Relaxed point defects in CuCdAlTe3 (C2221)

Each is one defect in a periodic cell, named by the atoms that it adds and removes. Nearby atoms may have rearranged, and its site needn't be the most stable one. Unless it was free, the lattice is the bulk crystal's, which may come from another functional.

Cd in place of one Te atom (Al8Cd9Cu8Te23, charge -2), relaxed in r2SCAN:
48
Lattice="3.0947 9.3659 6.1733 3.0947 -9.3659 6.1733 12.3788 0 0" pbc="T T T"
Al 6.248 1.484 1.416
Cu 9.353 -1.518 1.473
Al 12.374 1.407 1.532
Cu 3.026 -1.479 1.632
Te 7.785 -2.908 2.988
Te 4.683 0.064 2.966
Te 10.808 -0.06 3.07
Te 1.614 2.807 3.052
Te 7.771 2.888 3.068
Te 1.794 -3.018 3.34
Cd 6.102 4.698 4.501
Cd 9.279 -4.702 4.555
Al 12.441 -1.516 4.602
Al 6.339 -1.302 4.566
Cu 3.148 1.412 4.611
Cu 9.455 1.577 4.575
Cd 12.502 4.622 4.599
Te 7.765 -6.516 6.047
Te 13.923 -6.565 6.086
Te 10.814 -2.928 6.144
Te 7.987 0.133 6.117
Te 4.656 2.877 6.146
Te 4.695 9.315 6.145
Cd 15.163 -3.981 6.222
Te 13.93 0.035 6.184
Te 10.824 3.029 6.218
Te 7.579 6.405 6.23
Te 14.026 6.418 6.155
Cd 4.874 -2.309 6.314
Cd 5.689 -4.809 7.065
Cd 12.349 -4.755 7.637
Cu 15.118 -1.696 7.673
Cu 9.265 -1.493 7.699
Al 6.31 1.47 7.687
Al 12.356 1.497 7.718
Cd 15.702 4.768 7.784
Cd 9.125 4.63 7.854
Te 7.633 -3.027 9.032
Te 4.608 -0.167 9.065
Te 10.786 -0.049 9.242
Te 14.02 2.923 9.204
Te 13.789 -3.019 9.413
Te 7.563 2.951 9.424
Cu 15.497 1.336 10.623
Al 6.266 -1.535 10.693
Cu 9.24 1.446 10.698
Al 12.282 -1.503 10.914
Te 14.045 -0.047 12.286

Cd in place of one Te atom (Al8Cd9Cu8Te23, charge -4), relaxed in r2SCAN:
48
Lattice="3.0947 9.3659 6.1733 3.0947 -9.3659 6.1733 12.3788 0 0" pbc="T T T"
Te 1.593 -0.021 0.024
Cu 9.395 -1.48 1.45
Al 6.169 1.467 1.457
Al 12.383 1.462 1.585
Cu 3.029 -1.444 1.666
Te 7.913 -2.956 2.949
Te 4.707 -0.007 3.036
Te 1.68 2.87 3.02
Te 7.753 2.925 3.039
Te 10.829 -0.05 3.102
Te 1.752 -3.008 3.317
Cd 12.468 4.593 4.544
Cd 9.277 -4.757 4.594
Cu 3.13 1.389 4.592
Cu 9.299 1.484 4.563
Cd 6.103 4.675 4.572
Al 6.126 -1.812 4.671
Al 12.452 -1.506 4.66
Cd 3.707 -4.715 5.098
Te 7.858 -0.075 6.004
Te 10.733 3 6.13
Te 13.974 6.426 6.093
Te 13.92 -6.502 6.182
Te 7.691 -6.432 6.158
Te 10.81 -2.935 6.169
Te 4.633 2.835 6.167
Cd 4.196 -2.3 6.261
Te 13.906 0.077 6.253
Te 7.583 6.423 6.271
Cd 5.764 -4.361 7.137
Al 6.281 1.317 7.595
Cd 12.437 -4.673 7.68
Cu 9.248 -1.466 7.693
Al 12.283 1.53 7.717
Cd 9.211 4.703 7.816
Cd 15.658 4.812 7.753
Cu 15.201 -1.248 8.035
Te 7.679 -2.976 9.122
Te 7.724 2.779 9.211
Te 13.991 2.926 9.195
Te 10.774 -0.063 9.273
Te 17.01 0.06 9.313
Te 13.864 -2.928 9.367
Al 6.264 -1.483 10.736
Cu 9.307 1.435 10.789
Cu 15.446 1.495 10.801
Al 12.293 -1.525 10.914
Te 14.004 -0.037 12.315

Cd in place of one Te atom (Al8Cd9Cu8Te23, charge -1, atomic moments summing to 0.5 μB), relaxed in r2SCAN:
48
Lattice="3.0947 9.3659 6.1733 3.0947 -9.3659 6.1733 12.3788 0 0" pbc="T T T"
Cu 9.322 -1.481 1.443
Al 6.181 1.515 1.409
Al 12.37 1.395 1.506
Cu 3.043 -1.489 1.613
Te 7.787 -2.913 2.956
Te 10.804 -0.061 3.05
Te 4.663 0.051 2.974
Te 7.754 2.875 3.048
Te 1.575 2.791 3.087
Te 1.796 -3.013 3.339
Cd 9.269 -4.694 4.546
Al 6.37 -1.308 4.537
Cu 9.455 1.569 4.549
Cd 6.125 4.665 4.517
Al 12.423 -1.524 4.582
Cu 3.16 1.403 4.623
Cd 12.484 4.622 4.648
Te 13.93 -6.567 6.059
Te 7.671 -6.443 6.052
Te 10.811 -2.934 6.137
Te 7.983 0.149 6.102
Te 4.633 2.894 6.149
Cd 15.218 -4.009 6.152
Te 13.963 -0.021 6.17
Te 10.837 2.979 6.215
Te 7.599 6.398 6.208
Te 14.016 6.425 6.166
Cd 4.922 -2.282 6.349
Cd 5.801 -4.729 7.411
Cd 12.329 -4.789 7.615
Cu 15.153 -1.688 7.735
Cu 9.271 -1.473 7.665
Al 6.311 1.498 7.675
Al 12.384 1.467 7.719
Cd 9.139 4.611 7.823
Cd 15.679 4.768 7.807
Te 7.673 -3.008 9.048
Te 4.619 -0.174 9.047
Te 10.778 -0.038 9.235
Te 14.007 2.919 9.214
Te 13.796 -3.063 9.386
Te 7.562 2.972 9.421
Cu 15.489 1.329 10.614
Al 6.251 -1.539 10.704
Cu 9.226 1.456 10.693
Al 12.28 -1.51 10.87
Te 7.797 -0.061 12.305
Te 13.989 -0.018 12.263

Cd in place of one Te atom (Al8Cd9Cu8Te23, charge -3, atomic moments summing to 0.5 μB), relaxed in r2SCAN:
48
Lattice="3.0947 9.3659 6.1733 3.0947 -9.3659 6.1733 12.3788 0 0" pbc="T T T"
Cu 9.402 -1.491 1.459
Al 6.201 1.477 1.465
Al 12.376 1.44 1.587
Cu 3.034 -1.443 1.656
Te 7.879 -2.932 2.947
Te 4.691 0.025 3.024
Te 1.656 2.869 3.033
Te 10.84 -0.071 3.114
Te 7.765 2.921 3.06
Te 1.81 -3.009 3.358
Cd 6.069 4.682 4.507
Cd 9.278 -4.73 4.57
Al 6.159 -1.683 4.643
Cu 3.129 1.414 4.6
Cu 9.319 1.48 4.575
Cd 12.485 4.614 4.582
Al 12.471 -1.516 4.678
Cd 3.619 -4.832 5.219
Te 7.726 -6.452 6.13
Te 7.845 -0.02 6.055
Te 10.74 3.009 6.129
Te 14.021 6.418 6.136
Te 10.909 9.318 6.147
Te 13.864 -6.534 6.216
Te 10.809 -2.933 6.168
Cd 4.254 -2.337 6.23
Te 13.924 0.082 6.247
Te 4.623 2.878 6.164
Te 7.548 6.428 6.216
Te 4.693 9.345 6.182
Cd 5.726 -4.531 7.122
Al 6.264 1.393 7.627
Cd 12.424 -4.649 7.711
Cu 9.237 -1.474 7.693
Al 12.289 1.536 7.703
Cd 9.202 4.731 7.765
Cd 15.685 4.797 7.815
Cu 15.228 -1.286 7.984
Te 7.608 -3 9.043
Te 7.737 2.84 9.24
Te 13.99 2.924 9.203
Te 10.776 -0.059 9.252
Te 17.009 0.051 9.287
Te 13.896 -2.923 9.372
Al 6.259 -1.49 10.722
Cu 9.311 1.434 10.777
Cu 15.436 1.466 10.782
Al 12.297 -1.522 10.894

Cd in place of one Al atom (Al7Cd9Cu8Te24, charge -1), loosely relaxed in r2SCAN:
48
Lattice="3.0947 9.3659 6.1733 3.0947 -9.3659 6.1733 12.3788 0 0" pbc="T T T"
Cu 3.138 -1.457 1.509
Al 6.191 1.469 1.544
Cd 12.376 1.492 1.543
Cu 9.25 -1.457 1.578
Te 1.587 -2.855 3.063
Te 7.746 -2.93 3.103
Te 4.605 -0.004 3.089
Te 7.775 2.894 3.096
Te 10.687 -0.065 3.192
Te 1.703 3 3.206
Cd 3.044 -4.699 4.608
Cd 9.286 -4.731 4.641
Al 6.176 -1.481 4.647
Al 12.334 -1.481 4.63
Cd 6.183 4.633 4.623
Cu 9.236 1.435 4.679
Cu 3.143 1.46 4.667
Cd 12.428 4.669 4.658
Te 13.765 -6.367 6.055
Te 7.697 -6.475 6.165
Te 4.595 -2.924 6.174
Te 10.769 -2.915 6.195
Te 7.738 -0.001 6.213
Te 13.977 -0.017 6.151
Te 4.625 2.915 6.219
Te 10.786 2.909 6.154
Te 7.729 6.43 6.155
Te 13.896 6.511 6.196
Te 10.873 9.361 6.173
Cd 6.201 -4.648 7.729
Cd 12.371 -4.643 7.708
Cu 9.289 -1.43 7.715
Cu 15.481 -1.449 7.713
Al 12.391 1.471 7.666
Cd 9.285 4.692 7.719
Cd 15.476 4.754 7.718
Al 6.181 1.472 7.769
Te 7.805 -2.916 9.235
Te 10.834 -0.001 9.221
Te 13.942 2.917 9.219
Te 13.98 -2.919 9.26
Te 16.976 -0.017 9.283
Te 7.78 2.909 9.285
Al 6.244 -1.481 10.803
Al 12.397 -1.482 10.79
Cu 9.328 1.432 10.755
Cu 15.422 1.458 10.762
Te 7.884 -0.064 12.249

Al in place of one Te atom (Al9Cd8Cu8Te23, charge -1), loosely relaxed in r2SCAN:
48
Lattice="3.0947 9.3659 6.1733 3.0947 -9.3659 6.1733 12.3788 0 0" pbc="T T T"
Al 1.658 -0.02 0.045
Te 7.768 -0.011 0.013
Cu 3.272 -1.278 1.387
Al 12.407 1.348 1.469
Cu 9.259 -1.473 1.574
Al 6.205 1.466 1.573
Te 1.622 -2.746 2.906
Te 7.716 -2.931 3.099
Te 4.63 0.031 3.144
Te 10.691 0.036 3.118
Te 7.754 2.927 3.118
Te 13.862 2.912 3.152
Al 12.347 -1.44 4.544
Cd 2.983 -4.692 4.557
Cd 9.245 -4.735 4.647
Cu 3.065 1.5 4.639
Cd 6.101 4.679 4.597
Al 6.179 -1.48 4.681
Cu 9.235 1.472 4.687
Cd 12.381 4.662 4.724
Te 4.554 -2.951 6.145
Te 10.796 -2.901 6.12
Te 13.947 -0.015 6.134
Te 7.684 -6.479 6.219
Te 13.838 -6.43 6.175
Te 7.753 0 6.23
Te 4.601 2.92 6.221
Te 10.755 2.893 6.242
Te 7.736 6.359 6.198
Te 13.875 6.516 6.17
Cd 12.342 -4.641 7.704
Cu 9.259 -1.512 7.715
Cu 15.418 -1.49 7.674
Al 12.384 1.438 7.714
Cd 15.426 4.768 7.699
Cd 6.089 -4.707 7.766
Al 6.129 1.426 7.789
Cd 9.199 4.573 7.881
Te 7.695 -2.94 9.202
Te 10.833 -0.1 9.242
Te 16.875 -0.043 9.23
Te 13.962 -2.951 9.269
Te 13.944 2.911 9.258
Te 7.749 2.689 9.491
Al 12.404 -1.539 10.838
Al 6.265 -1.303 10.84
Cu 15.457 1.468 10.806
Cu 9.464 1.237 10.935

Al in place of one Te atom (Al9Cd8Cu8Te23, charge -3), loosely relaxed in r2SCAN:
48
Lattice="3.0947 9.3659 6.1733 3.0947 -9.3659 6.1733 12.3788 0 0" pbc="T T T"
Te 1.587 0.005 0.007
Cu 9.331 -1.485 1.504
Al 6.165 1.456 1.516
Cu 3.032 -1.43 1.617
Al 12.371 1.485 1.561
Te 1.668 2.888 3.01
Te 7.823 -2.914 3.058
Te 4.67 -0.03 3.065
Te 10.795 -0.02 3.085
Te 7.771 2.923 3.055
Te 1.609 -2.973 3.154
Cd 12.446 4.604 4.522
Cd 9.263 -4.753 4.604
Al 12.403 -1.502 4.615
Cu 3.108 1.405 4.578
Cu 9.28 1.471 4.603
Cd 6.164 4.656 4.622
Al 6.053 -1.736 4.779
Cd 3.56 -4.587 4.93
Te 13.934 -6.463 6.144
Te 7.81 -0.036 6.092
Te 10.77 2.97 6.138
Te 13.921 6.441 6.11
Te 7.699 -6.46 6.175
Te 10.797 -2.926 6.163
Te 13.932 0.026 6.196
Te 4.612 2.859 6.162
Te 10.882 9.341 6.164
Al 4.34 -2.62 6.342
Te 7.64 6.443 6.254
Cd 5.928 -4.396 7.269
Cd 12.437 -4.664 7.67
Cu 9.268 -1.448 7.707
Al 6.245 1.39 7.662
Al 12.337 1.495 7.686
Cd 15.534 4.752 7.708
Cu 15.386 -1.388 7.816
Cd 9.265 4.707 7.797
Te 7.772 -2.946 9.227
Te 7.743 2.841 9.24
Te 13.98 2.896 9.224
Te 13.913 -2.898 9.306
Te 10.803 -0.032 9.254
Te 16.997 0.03 9.291
Al 6.251 -1.481 10.76
Cu 9.312 1.444 10.781
Cu 15.473 1.469 10.823
Al 12.332 -1.519 10.868

Al in place of one Te atom (Al9Cd8Cu8Te23, charge -2, atomic moments summing to 0.5 μB), loosely relaxed in r2SCAN:
48
Lattice="3.0947 9.3659 6.1733 3.0947 -9.3659 6.1733 12.3788 0 0" pbc="T T T"
Cu 9.342 -1.487 1.502
Al 6.191 1.475 1.51
Cu 3.048 -1.45 1.619
Al 12.371 1.439 1.567
Te 7.807 -2.903 3.03
Te 4.656 0.014 3.05
Te 1.637 2.877 3.028
Te 10.815 -0.052 3.103
Te 7.774 2.921 3.07
Te 1.743 -2.99 3.277
Cd 6.096 4.687 4.523
Cd 9.269 -4.722 4.589
Cu 3.12 1.438 4.602
Cu 9.313 1.476 4.601
Cd 12.459 4.629 4.576
Al 6.118 -1.611 4.7
Al 12.438 -1.509 4.652
Cd 3.559 -4.742 5.108
Te 7.718 -6.473 6.137
Te 7.813 0.009 6.111
Te 10.772 2.979 6.146
Te 13.903 -6.49 6.19
Te 10.799 -2.924 6.17
Te 13.94 0.056 6.203
Te 4.616 2.906 6.165
Te 7.601 6.442 6.188
Te 13.974 6.428 6.158
Te 4.683 9.335 6.169
Te 10.887 9.337 6.166
Al 4.401 -2.536 6.291
Cd 5.778 -4.612 7.195
Cd 12.422 -4.644 7.709
Cu 9.233 -1.473 7.703
Al 6.229 1.439 7.676
Al 12.333 1.512 7.701
Cu 15.398 -1.401 7.781
Cd 9.231 4.732 7.753
Cd 15.614 4.774 7.794
Te 7.628 -2.995 9.081
Te 10.785 -0.045 9.236
Te 13.982 2.916 9.232
Te 13.945 -2.892 9.313
Te 16.985 0.04 9.279
Te 7.758 2.867 9.263
Al 6.229 -1.497 10.732
Al 12.333 -1.508 10.849
Cu 9.305 1.42 10.778
Cu 15.459 1.467 10.813

Al in place of one Cu atom (Al9Cd8Cu7Te24, charge +2), loosely relaxed in r2SCAN:
48
Lattice="3.0947 9.3659 6.1733 3.0947 -9.3659 6.1733 12.3788 0 0" pbc="T T T"
Te 7.783 0.006 0.019
Cu 3.123 -1.438 1.5
Al 12.379 1.43 1.539
Al 6.192 1.505 1.538
Cu 9.259 -1.44 1.577
Te 1.62 -2.891 3.051
Te 7.76 -2.91 3.104
Te 4.601 0.009 3.056
Te 10.792 -0.011 3.099
Te 1.587 2.86 3.09
Te 7.792 2.91 3.093
Cd 3.001 -4.781 4.57
Cd 9.272 -4.715 4.645
Al 12.356 -1.546 4.582
Al 6.215 -1.402 4.591
Cu 3.14 1.447 4.611
Cu 9.292 1.451 4.617
Cd 6.2 4.653 4.607
Cd 12.472 4.583 4.687
Te 4.625 -2.96 6.145
Te 4.59 2.93 6.147
Te 7.714 6.456 6.148
Te 7.681 -6.461 6.155
Te 13.883 -6.508 6.163
Te 10.785 -2.896 6.182
Te 7.797 0.01 6.166
Te 13.948 0.035 6.151
Te 10.786 2.902 6.165
Te 13.86 6.475 6.2
Cd 12.336 -4.701 7.633
Al 6.226 1.534 7.641
Al 15.477 -1.484 7.711
Cu 9.289 -1.43 7.708
Cd 9.286 4.733 7.712
Cd 15.479 4.737 7.71
Cd 6.241 -4.708 7.794
Al 12.344 1.534 7.781
Te 7.786 -2.894 9.237
Te 13.953 -2.957 9.284
Te 10.776 0.01 9.255
Te 17 0.037 9.272
Te 7.778 2.907 9.258
Te 13.977 2.934 9.271
Al 6.217 -1.545 10.84
Al 12.355 -1.403 10.834
Cu 9.272 1.45 10.797
Cu 15.419 1.452 10.807
Te 7.779 -0.01 12.324

Al in place of one Cu atom (Al9Cd8Cu7Te24, charge +1, atomic moments summing to 0.5 μB), relaxed in r2SCAN:
48
Lattice="3.0947 9.3659 6.1733 3.0947 -9.3659 6.1733 12.3788 0 0" pbc="T T T"
Cu 9.34 -1.405 1.476
Al 6.191 1.498 1.541
Al 12.383 1.477 1.538
Cu 3.048 -1.406 1.596
Te 7.887 -2.913 2.97
Te 1.567 -2.891 3.106
Te 4.624 0.008 3.077
Te 10.795 0.016 3.073
Te 1.597 2.899 3.089
Te 7.77 2.911 3.1
Al 6.332 -1.453 4.484
Cd 3.05 -4.762 4.577
Cd 9.277 -4.712 4.626
Al 12.335 -1.496 4.618
Cu 3.131 1.449 4.621
Cu 9.296 1.459 4.613
Cd 6.188 4.654 4.627
Cd 12.416 4.604 4.672
Te 4.798 -2.984 5.962
Te 7.809 -0.001 6.145
Te 13.909 6.471 6.141
Te 10.855 -9.353 6.173
Te 4.688 -9.349 6.173
Te 7.699 -6.456 6.157
Te 13.876 -6.468 6.164
Te 10.773 -2.897 6.185
Te 13.938 0.034 6.169
Te 4.586 2.921 6.164
Te 10.784 2.894 6.181
Te 7.59 6.45 6.278
Al 6.228 1.504 7.643
Cd 6.233 -4.674 7.744
Cd 12.332 -4.678 7.678
Al 15.478 -1.687 7.717
Cu 9.289 -1.428 7.71
Cd 9.287 4.736 7.712
Cd 15.473 4.742 7.713
Al 12.343 1.501 7.778
Te 7.799 -2.895 9.235
Te 7.782 2.9 9.243
Te 4.641 0.04 9.255
Te 10.763 0 9.279
Te 13.977 2.921 9.261
Te 13.766 -2.983 9.457
Al 6.24 -1.496 10.806
Cu 9.273 1.464 10.802
Cu 15.441 1.452 10.796
Al 12.242 -1.451 10.943

Al in place of one Cd atom (Al9Cd7Cu8Te24, charge +1), relaxed in r2SCAN:
48
Lattice="3.0947 9.3659 6.1733 3.0947 -9.3659 6.1733 12.3788 0 0" pbc="T T T"
Te 1.597 -0.003 0.006
Cu 9.316 -1.477 1.522
Al 6.189 1.45 1.541
Al 12.379 1.474 1.541
Cu 3.059 -1.478 1.555
Te 13.881 -3.042 2.999
Te 7.774 -2.892 3.073
Te 4.565 0.003 3.095
Te 10.782 -0.006 3.071
Te 1.605 2.914 3.063
Te 7.745 2.894 3.113
Cd 3.097 -4.773 4.637
Cd 9.284 -4.685 4.634
Al 6.173 -1.473 4.623
Al 12.343 -1.5 4.607
Cu 9.269 1.435 4.622
Cu 3.082 1.486 4.644
Cd 12.37 4.597 4.62
Cd 6.184 4.68 4.619
Te 7.727 -6.473 6.14
Te 4.579 -2.918 6.147
Te 13.984 -0.038 6.135
Te 13.863 -6.457 6.193
Te 10.789 -2.899 6.198
Te 7.735 0.025 6.176
Te 10.775 2.89 6.163
Te 4.531 2.999 6.247
Te 7.696 6.471 6.179
Te 13.971 6.325 6.25
Cd 6.204 -4.647 7.668
Cu 15.478 -1.464 7.71
Cu 9.288 -1.398 7.71
Al 12.402 1.467 7.656
Cd 9.283 4.724 7.713
Al 15.474 4.685 7.712
Cd 12.366 -4.646 7.76
Al 6.168 1.465 7.773
Te 7.782 -2.895 9.226
Te 10.838 0.021 9.247
Te 14.038 3.002 9.182
Te 13.993 -2.915 9.278
Te 16.963 -0.04 9.292
Te 7.792 2.89 9.267
Al 6.228 -1.501 10.821
Al 12.398 -1.477 10.805
Cu 9.301 1.434 10.798
Cu 15.48 1.484 10.775
Te 14 0.004 12.328

Cd in place of one Cu atom (Al20Cd21Cu19Te60, charge +1), relaxed in r2SCAN:
120
Lattice="-3.0947 -9.3659 -12.3466 -3.0947 9.3659 -12.3466 12.3788 0 -12.3466" pbc="T T T"
Te 4.595 -0.007 -33.95
Al 6.188 -1.48 -32.412
Te 1.584 -0.004 -30.876
Cd 6.167 -4.637 -29.326
Cu 3.079 -1.449 -29.334
Al 6.192 1.456 -29.323
Te 7.773 -2.897 -27.791
Te -1.585 -0.004 -27.773
Te 4.571 0.001 -27.794
Te 7.772 2.918 -27.796
Al 6.128 -1.507 -26.286
Al 0 -1.48 -26.235
Cu 3.087 1.451 -26.233
Cd 6.192 4.645 -26.233
Te 7.662 0.108 -24.808
Te 7.689 -6.484 -24.689
Te 4.579 -2.903 -24.691
Te -4.597 -0.007 -24.699
Te 1.592 -0.007 -24.698
Te 4.574 2.926 -24.697
Te 7.69 6.463 -24.69
Cd 6.113 -4.706 -23.198
Cd 0.014 -4.625 -23.159
Cd 9.282 4.739 -23.151
Cu 6.184 7.923 -23.151
Al 9.284 -7.921 -23.149
Cd 9.284 -1.503 -23.147
Cu -3.098 -1.444 -23.148
Cu 3.08 -1.442 -23.146
Al 0.011 1.454 -23.142
Al 6.132 1.525 -23.118
Cd 3.076 4.741 -23.138
Te 4.66 -6.491 -21.596
Te 1.592 -2.903 -21.599
Te -1.59 -0.007 -21.603
Te 4.579 0.001 -21.603
Te 1.588 2.901 -21.604
Te 7.773 2.912 -21.608
Te 4.684 6.461 -21.608
Te 7.641 -3.057 -21.462
Cu 6.191 -7.923 -20.06
Cd 3.083 -4.733 -20.065
Al -0.003 -1.476 -20.059
Cu -3.084 1.441 -20.056
Cu 3.085 1.454 -20.052
Cd 0.017 4.634 -20.05
Cd 6.175 4.649 -20.054
Al 3.092 7.888 -20.066
Cd 9.355 -4.795 -19.986
Al 6.128 -1.44 -20.002
Cu 9.245 1.491 -20.02
Te 1.505 -6.466 -18.514
Te 7.686 -6.48 -18.502
Te -1.592 -2.909 -18.518
Te 4.574 -2.915 -18.496
Te 10.794 -2.892 -18.506
Te -4.6 -0.006 -18.525
Te 1.586 -0.001 -18.521
Te 7.769 0.003 -18.507
Te -1.591 2.909 -18.522
Te 4.596 2.907 -18.519
Te 10.793 2.918 -18.503
Te 1.507 6.462 -18.515
Te 7.688 6.464 -18.52
Al 3.094 -7.904 -16.977
Cd -0.005 -4.644 -16.985
Cd 6.189 -4.644 -16.966
Cu -3.094 -1.443 -16.986
Cu 3.09 -1.433 -16.975
Cu 9.276 -1.44 -16.967
Al 0.007 1.485 -16.985
Al 6.178 1.486 -16.966
Cd -3.075 4.731 -16.971
Cd 3.093 4.728 -16.976
Cu 0.012 7.917 -16.965
Te 1.613 -2.918 -15.455
Te -1.497 -6.485 -15.447
Te 4.682 -6.471 -15.436
Te 7.78 -2.91 -15.435
Te -1.587 0.003 -15.447
Te 4.598 0.001 -15.434
Te 10.786 -0.004 -15.431
Te 1.591 2.905 -15.432
Te 7.778 2.905 -15.427
Te -1.5 6.463 -15.429
Te 4.682 6.46 -15.437
Cd -3.163 -4.797 -13.964
Al 0.056 -1.44 -13.952
Cu 0.004 -7.924 -13.888
Cd 3.107 -4.733 -13.888
Al 6.189 -1.474 -13.897
Cu 9.275 1.441 -13.892
Cu -3.065 1.49 -13.931
Cu 3.104 1.456 -13.896
Cd 0.012 4.648 -13.896
Cd 6.172 4.634 -13.901
Al -3.097 7.888 -13.889
Te -1.452 -3.056 -12.487
Te 1.529 -6.488 -12.355
Te 4.597 -2.902 -12.353
Te 1.607 0 -12.353
Te 7.775 -0.007 -12.352
Te -1.587 2.913 -12.345
Te 4.598 2.905 -12.346
Te 1.503 6.463 -12.341
Cd 0.075 -4.708 -10.751
Cu 3.107 -1.443 -10.809
Al 0.054 1.525 -10.835
Al 6.176 1.456 -10.811
Te -1.501 -6.487 -9.26
Te 1.61 -2.903 -9.26
Te 4.594 -0.005 -9.257
Te 1.614 2.923 -9.254
Te -1.504 6.458 -9.262
Te -1.475 0.112 -9.144
Al 0.06 -1.505 -7.667
Cu 3.105 1.452 -7.716
Cd -0.004 4.643 -7.719
Te 1.618 0.002 -6.16
Al -0.005 1.457 -4.631

Cu in place of one Cd atom (Al20Cd19Cu21Te60, charge -1), relaxed in r2SCAN:
120
Lattice="-3.0947 -9.3659 -12.3466 -3.0947 9.3659 -12.3466 12.3788 0 -12.3466" pbc="T T T"
Te 4.6 -0.011 -33.95
Al 6.218 -1.539 -32.459
Te 1.59 -0.006 -30.868
Cd 6.189 -4.641 -29.342
Cu 3.1 -1.45 -29.323
Al 6.203 1.463 -29.324
Te 7.777 -2.91 -27.782
Te -1.597 -0.001 -27.777
Te 4.603 -0.002 -27.777
Te 7.773 2.897 -27.774
Al -0.012 -1.485 -26.23
Al 6.199 -1.467 -26.229
Cu 3.096 1.45 -26.234
Cd 6.247 4.679 -26.171
Te 7.697 -6.46 -24.689
Te 4.602 -2.905 -24.691
Te -4.607 -0.015 -24.693
Te 1.584 -0.003 -24.694
Te 7.78 0.014 -24.694
Te 4.605 2.905 -24.696
Te 7.819 6.335 -24.574
Cd 3.108 4.723 -23.152
Cu 9.271 4.714 -23.155
Cu 6.241 7.868 -23.173
Al 9.281 -7.912 -23.149
Cd -0.02 -4.641 -23.146
Cd 6.188 -4.644 -23.148
Cu -3.158 -1.502 -23.117
Cu 3.1 -1.438 -23.144
Cu 9.279 -1.44 -23.15
Al -0.017 1.456 -23.143
Al 6.242 1.538 -23.118
Te 7.889 3.031 -21.724
Te 4.685 -6.468 -21.604
Te 1.591 -2.907 -21.603
Te 7.776 -2.909 -21.604
Te -1.622 -0.025 -21.613
Te 4.62 0.019 -21.615
Te 1.58 2.901 -21.612
Te 4.69 6.454 -21.604
Cu 6.198 -7.921 -20.059
Cd 3.097 -4.727 -20.059
Cd 9.283 -4.727 -20.058
Al -0.014 -1.475 -20.062
Al 6.188 -1.462 -20.062
Cu -3.097 1.449 -20.06
Cu 3.103 1.458 -20.064
Cu 9.242 1.504 -20.111
Cd -0.003 4.641 -20.063
Cd 6.25 4.601 -20.117
Al 3.1 7.881 -20.071
Te 1.506 -6.46 -18.515
Te 7.699 -6.461 -18.511
Te -1.61 -2.913 -18.533
Te 4.608 -2.907 -18.512
Te 10.787 -2.905 -18.516
Te -4.603 -0.022 -18.54
Te 1.587 0.003 -18.525
Te 7.781 0.02 -18.536
Te -1.593 2.911 -18.516
Te 4.612 2.922 -18.526
Te 10.786 2.897 -18.523
Te 1.505 6.458 -18.52
Te 7.689 6.457 -18.526
Al 3.092 -7.903 -16.976
Cd -0.02 -4.639 -16.989
Cd 6.202 -4.639 -16.963
Cu -3.091 -1.439 -16.972
Cu 3.09 -1.445 -16.976
Cu 9.272 -1.438 -16.979
Al -0.002 1.477 -16.969
Al 6.186 1.477 -16.981
Cd -3.099 4.726 -16.957
Cd 3.091 4.716 -16.975
Cu -0.007 7.919 -16.977
Te -1.515 -6.465 -15.441
Te 4.679 -6.464 -15.436
Te 1.576 -2.911 -15.438
Te 7.793 -2.915 -15.419
Te -1.6 0.023 -15.417
Te 4.596 0.002 -15.429
Te 10.786 -0.021 -15.413
Te 1.574 2.917 -15.421
Te 7.781 2.905 -15.434
Te -1.501 6.456 -15.426
Te 4.68 6.456 -15.432
Cu -0.019 -7.922 -13.888
Cd -3.096 -4.727 -13.894
Cd 3.089 -4.728 -13.891
Al -0.006 -1.462 -13.892
Al 6.196 -1.477 -13.892
Cu 9.284 1.447 -13.885
Cu 3.087 1.456 -13.883
Cd 6.189 4.64 -13.891
Cu -3.064 1.505 -13.839
Cd -0.064 4.602 -13.833
Al -3.128 7.827 -13.842
Te 1.498 -6.467 -12.348
Te -1.592 -2.906 -12.346
Te 4.594 -2.905 -12.346
Te 1.564 0.017 -12.34
Te 7.803 -0.029 -12.34
Te 4.605 2.906 -12.337
Te 1.495 6.458 -12.346
Te -1.705 3.033 -12.229
Cd -0.002 -4.644 -10.804
Cu 3.083 -1.437 -10.807
Al -0.059 1.538 -10.837
Al 6.201 1.457 -10.81
Te -1.64 6.329 -9.379
Te -1.51 -6.464 -9.262
Te 1.583 -2.906 -9.261
Te -1.599 0.016 -9.262
Te 4.6 -0.001 -9.26
Te 1.577 2.903 -9.254
Cd -0.065 4.678 -7.781
Al -0.016 -1.464 -7.726
Cu 3.089 1.451 -7.716
Te 1.58 -0.003 -6.177
Al -0.021 1.463 -4.628
